Relaxed surfaces of WAlO4 (Cmmm)

Miller indices refer to the conventional cell with roughly a = 6.3 Å, b = 6.6 Å, c = 5.7 Å. A slab's termination, or an adsorbate's site, needn't be the most stable one. Unless it was free, the lattice is the bulk crystal's, which may come from another functional.

A (101) slab (10 Al, 40 O and 10 W atoms), relaxed in r2SCAN+U:
60
Lattice="6.6308 0 0 0 8.5101 0 0 0 27.8761" pbc="T T F"
O 0.843 7.139 6.803
W 0.912 6.963 8.478
O 6.506 1.87 8.802
O 2.865 6.084 8.892
O 5.598 7.671 8.933
O 1.841 3.54 9.142
O 4.646 3.821 9.088
O 1.936 8.472 9.104
Al 6.487 3.588 9.29
O 0.171 5.37 9.285
Al 4.147 7.043 9.714
W 0.24 0.479 9.89
W 3.16 4.331 10.001
O 4.618 5.741 10.927
O 3.499 8.019 11.041
O 6.576 3.677 11.093
O 1.416 1.333 11.223
O 5.406 1.276 11.204
Al 0.11 5.528 11.189
O 2.064 5.428 11.273
O 0.177 7.389 11.269
Al 3.468 1.234 11.428
O 3.402 3.076 11.395
W 0.047 2.255 12.415
W 3.346 6.618 12.508
O 6.627 5.511 13.06
Al 0.057 7.472 13.102
O 3.364 1.294 13.189
O 1.531 3.185 13.317
Al 3.368 3.124 13.426
O 5.205 3.114 13.378
O 4.945 7.422 13.42
O 3.451 4.99 13.539
O 1.79 7.369 13.474
O 0.082 0.778 13.618
W 0.054 4.067 14.294
W 3.377 8.238 14.364
O 3.358 3.228 15.293
Al 3.398 5.038 15.307
Al 0.066 0.786 15.503
O 1.397 5.025 15.486
O 5.359 5.006 15.524
O 2.086 0.772 15.586
O 4.678 0.778 15.571
O 0.078 2.637 15.619
O 0.06 7.502 15.739
O 3.388 6.754 15.812
W 0.069 5.88 16.713
W 3.381 1.932 16.798
Al 0.069 2.828 17.436
O 1.946 2.728 17.549
O 4.82 2.739 17.529
Al 3.387 7.363 17.454
O 0.064 0.974 17.627
O 0.079 4.537 17.947
O 1.672 6.878 17.868
O 5.1 6.87 17.872
O 3.395 0.486 17.975
W 0.069 7.816 18.419
O 0.071 7.74 20.114

A (010) slab (8 Al, 32 O and 8 W atoms), relaxed in r2SCAN+U:
48
Lattice="5.6984 0 0 0 6.3206 0 0 0 27.6415" pbc="T T F"
O 0 0 7.259
O 2.849 0 7.538
W 1.31 0 8.709
W 4.388 0 8.709
O 1.414 1.967 8.753
O 4.284 1.967 8.753
O 1.414 4.354 8.753
O 4.284 4.354 8.753
Al 0 3.16 8.956
Al 2.849 3.16 9.09
O 2.849 0 10.099
O 0 0 10.221
O 0 3.16 10.749
O 2.849 3.16 10.909
Al 2.849 0 11.997
Al 0 0 12.061
O 1.422 1.255 12.13
O 4.277 1.255 12.13
O 1.422 5.066 12.13
O 4.277 5.066 12.13
W 1.316 3.16 12.235
W 4.382 3.16 12.235
O 2.849 3.16 13.521
O 0 3.16 13.709
O 0 0 13.933
O 2.849 0 14.121
W 1.316 0 15.406
W 4.382 0 15.406
O 1.422 1.905 15.512
O 4.277 1.905 15.512
O 1.422 4.415 15.512
O 4.277 4.415 15.512
Al 0 3.16 15.58
Al 2.849 3.16 15.644
O 2.849 0 16.733
O 0 0 16.892
O 0 3.16 17.42
O 2.849 3.16 17.543
Al 2.849 0 18.551
Al 0 0 18.686
O 1.414 1.193 18.888
O 4.284 1.193 18.888
W 1.31 3.16 18.932
W 4.388 3.16 18.932
O 1.414 5.127 18.888
O 4.284 5.127 18.888
O 2.849 3.16 20.104
O 0 3.16 20.382
